Relaxed structures from a DFT study of the aqueous oxidation of the Si-Si bond of Si(OH)-Si under the dimer of a nine-atom cage cut from Si(100) and capped with H (a cluster model of silicon) by HO2⁻; 3 further explicit waters, multistep oxidation

They can include metastable forms and fragments. Learned potentials proposed many of the starting structures.

The reactants' complex (21 H, 6 O and 9 Si atoms, charge -1, singlet), relaxed in B3LYP-D4 in a continuum of water:
36
pbc="F F F"
O 1.173 1.583 0.662
Si 0.272 0.536 -0.187
Si 1.08 -1.691 -0.256
Si -0.873 -2.936 -0.654
Si -2.266 -2.02 0.998
Si -1.978 0.277 0.59
Si -3.365 0.712 -1.258
Si -2.016 -0.072 -3.013
Si -1.725 -2.392 -2.777
Si -0.016 1.044 -2.484
O 0.763 1.536 3.219
O 0.654 0.109 3.425
O 3.686 0.854 0.953
O 3.266 -0.553 3.234
O 1.086 4.164 0
H 0.901 1.597 2.212
H 2.115 -1.907 -1.308
H 1.67 -2.124 1.043
H -0.694 -4.412 -0.542
H -3.686 -2.46 0.895
H -1.765 -2.411 2.346
H -2.312 1.124 1.77
H -4.69 0.037 -1.172
H -3.61 2.172 -1.434
H -2.549 0.24 -4.37
H -3.03 -3.082 -2.988
H -0.791 -2.886 -3.829
H -0.211 2.507 -2.714
H 1.129 0.611 -3.335
H 1.607 -0.18 3.414
H 2.746 1.187 0.814
H 4.228 1.65 1.061
H 3.788 -0.162 3.951
H 3.504 -0.029 2.423
H 1.111 3.192 0.234
H 0.796 4.185 -0.924

The products' complex (21 H, 6 O and 9 Si atoms, charge -1, singlet), relaxed in B3LYP-D4 in a continuum of water:
36
pbc="F F F"
O 1.647 -0.345 1.731
Si 0.569 0.261 0.727
Si 0.593 2.632 0.505
Si -1.671 3.212 0.251
Si -2.697 1.784 1.812
Si -1.686 -0.276 1.303
Si -2.761 -1.042 -0.638
Si -2.004 0.356 -2.367
Si -2.451 2.61 -1.881
Si 0.318 -0.018 -2.386
O 1.367 -2.901 2.283
O 0.794 -0.356 -0.83
O 4.16 -0.45 0.965
O 4.063 -2.663 -0.736
O 1.288 -3.187 -0.472
H 1.457 -1.907 2.135
H 1.43 3.127 -0.625
H 1.101 3.268 1.755
H -1.956 4.655 0.493
H -4.181 1.762 1.688
H -2.362 2.221 3.197
H -1.817 -1.26 2.417
H -4.246 -1.008 -0.518
H -2.365 -2.445 -0.951
H -2.593 0.002 -3.691
H -3.921 2.85 -1.95
H -1.812 3.464 -2.922
H 0.669 -1.203 -3.209
H 1.083 1.151 -2.895
H 1.061 -2.257 -0.668
H 3.206 -0.39 1.285
H 4.686 -0.611 1.762
H 4.136 -1.888 -0.131
H 0.515 -3.014 2.729
H 1.264 -3.222 0.514
H 3.115 -2.915 -0.682

An intermediate (21 H, 6 O and 9 Si atoms, charge -1, singlet), relaxed in B3LYP-D4 in a continuum of water:
36
pbc="F F F"
O -0.049 0.634 3.226
Si 0.017 -0.093 1.687
Si -1.809 -1.617 2.397
Si -3.136 -2.084 0.51
Si -3.409 0.123 -0.232
Si -1.196 0.904 -0.118
Si -0.188 0.017 -2.047
Si 0.186 -2.204 -1.392
Si -1.897 -3.246 -1.106
Si 1.201 -1.946 0.72
O 1.604 0.816 1.321
O 1.76 2.142 1.937
O 3.664 0.874 -0.411
O 1.287 3.912 -0.047
O 2.954 2.961 -1.991
H 0.554 1.402 3.26
H -2.771 -0.997 3.37
H -1.405 -2.903 3.054
H -4.432 -2.785 0.756
H -4.002 0.258 -1.594
H -4.306 0.86 0.707
H -1.156 2.399 -0.142
H 1.11 0.682 -2.355
H -1.033 0.12 -3.272
H 1.017 -2.979 -2.361
H -2.635 -3.303 -2.402
H -1.687 -4.658 -0.67
H 2.675 -1.827 0.504
H 1.012 -3.199 1.511
H 1.539 2.771 1.195
H 3.745 0.017 -0.854
H 2.894 0.773 0.209
H 1.85 3.608 -0.806
H 0.374 3.798 -0.351
H 3.237 2.156 -1.485
H 2.43 2.615 -2.729
